Relaxed structures from a DFT study of the aqueous cleavage of the B-O bond of [B(OH)3-OSiH3]⁻ (a cluster model of borosilicate glass) by HF2⁻; 3 further explicit waters

They can include metastable forms and fragments. Learned potentials proposed many of the starting structures.

The reactants' complex (1 B, 2 F, 13 H, 7 O and 1 Si atoms, charge -2, singlet), relaxed in B3LYP-D4 in a continuum of water:
24
pbc="F F F"
O -0.894 -2.255 -0.692
B -0.215 -0.979 -0.665
O 0.746 -0.976 0.561
O -1.228 0.052 -0.536
O 0.697 -0.762 -1.795
Si 0.319 -0.157 -3.265
F -0.261 -1.328 2.79
F 1.973 1.159 0.896
O 0.093 2.518 -0.255
O -2.544 -0.31 1.881
O 0.973 0.98 3.396
H -0.271 -2.97 -0.875
H 0.296 -1.161 1.473
H -0.823 0.944 -0.471
H 1.466 -0.416 -4.17
H -0.894 -0.8 -3.842
H 0.08 1.311 -3.226
H 1.282 -0.105 0.667
H 0.402 2.782 -1.134
H 0.872 2.061 0.17
H -1.763 -0.716 2.331
H -2.183 -0.135 0.98
H 0.489 0.13 3.268
H 1.387 1.133 2.515

The products' complex (1 B, 2 F, 13 H, 7 O and 1 Si atoms, charge -2, singlet), relaxed in B3LYP-D4 in a continuum of water:
24
pbc="F F F"
O 0.475 -1.063 0.173
B 1.647 -0.44 0.799
O 2.851 -0.869 0.117
O 1.601 1.026 0.851
O -0.09 -0.396 -2.259
Si 0.217 1.142 -2.767
F -1.981 -0.555 1.198
F 1.672 -0.863 2.211
O -1.018 1.923 1.146
O -2.78 -0.868 -1.298
O -0.815 -1.157 3.484
H -0.376 -0.865 0.627
H 2.794 -1.804 -0.125
H 1.927 1.405 0.023
H -0.851 2.084 -2.342
H 0.273 1.125 -4.248
H 1.512 1.631 -2.226
H -2.53 -0.76 -0.345
H -1.464 1.043 1.175
H -0.068 1.679 1.046
H -1.934 -0.737 -1.768
H 0.177 -0.652 -1.309
H -1.341 -0.948 2.671
H 0.104 -1.082 3.164

An intermediate (1 B, 2 F, 13 H, 7 O and 1 Si atoms, charge -2, singlet), relaxed in B3LYP-D4 in a continuum of water:
24
pbc="F F F"
O 1.116 -0.717 -1.198
B -0.15 -0.777 -1.719
O -0.241 -1.328 -2.985
O -1.291 -0.354 -1.101
O -1.068 3.13 0.251
Si -0.464 3.261 -1.276
F -1.225 0.775 1.224
F 1.334 -2.05 2.492
O 1.673 -3.27 0.207
O -1.263 -1.56 2.636
O 1.383 0.254 1.272
H 1.199 -0.313 -0.287
H -1.153 -1.356 -3.309
H -1.208 0.045 -0.192
H -0.215 4.703 -1.515
H 0.808 2.509 -1.43
H -1.421 2.765 -2.3
H -1.153 2.214 0.654
H 1.543 -2.537 -0.42
H 1.547 -2.838 1.097
H -0.297 -1.787 2.607
H -1.317 -0.707 2.153
H 1.423 -0.603 1.782
H 0.443 0.54 1.359

An intermediate (1 B, 2 F, 13 H, 7 O and 1 Si atoms, charge -2, singlet), relaxed in B3LYP-D4 in a continuum of water:
24
pbc="F F F"
O -1.327 -1.043 1.397
B -0.145 -1.46 1.963
O -0.152 -1.795 3.308
O 1.048 -1.575 1.322
O 1.29 -0.615 -1.061
Si 2.327 -1.19 -2.152
F -1.056 2.934 -0.01
F -2.154 1.885 -1.729
O -1.311 -0.687 -1.239
O -1.914 1.643 2.215
O 1.489 1.89 -0.086
H -0.307 -0.637 -1.282
H -1.033 -1.719 3.702
H 1.105 -1.224 0.372
H 1.649 -1.665 -3.399
H 3.329 -0.167 -2.588
H 3.118 -2.353 -1.64
H -1.642 2.398 -0.923
H -1.629 0.214 -1.459
H -1.316 -0.899 0.406
H -1.6 2.137 1.425
H -1.752 0.706 1.988
H 0.576 2.245 -0.063
H 1.407 0.974 -0.466
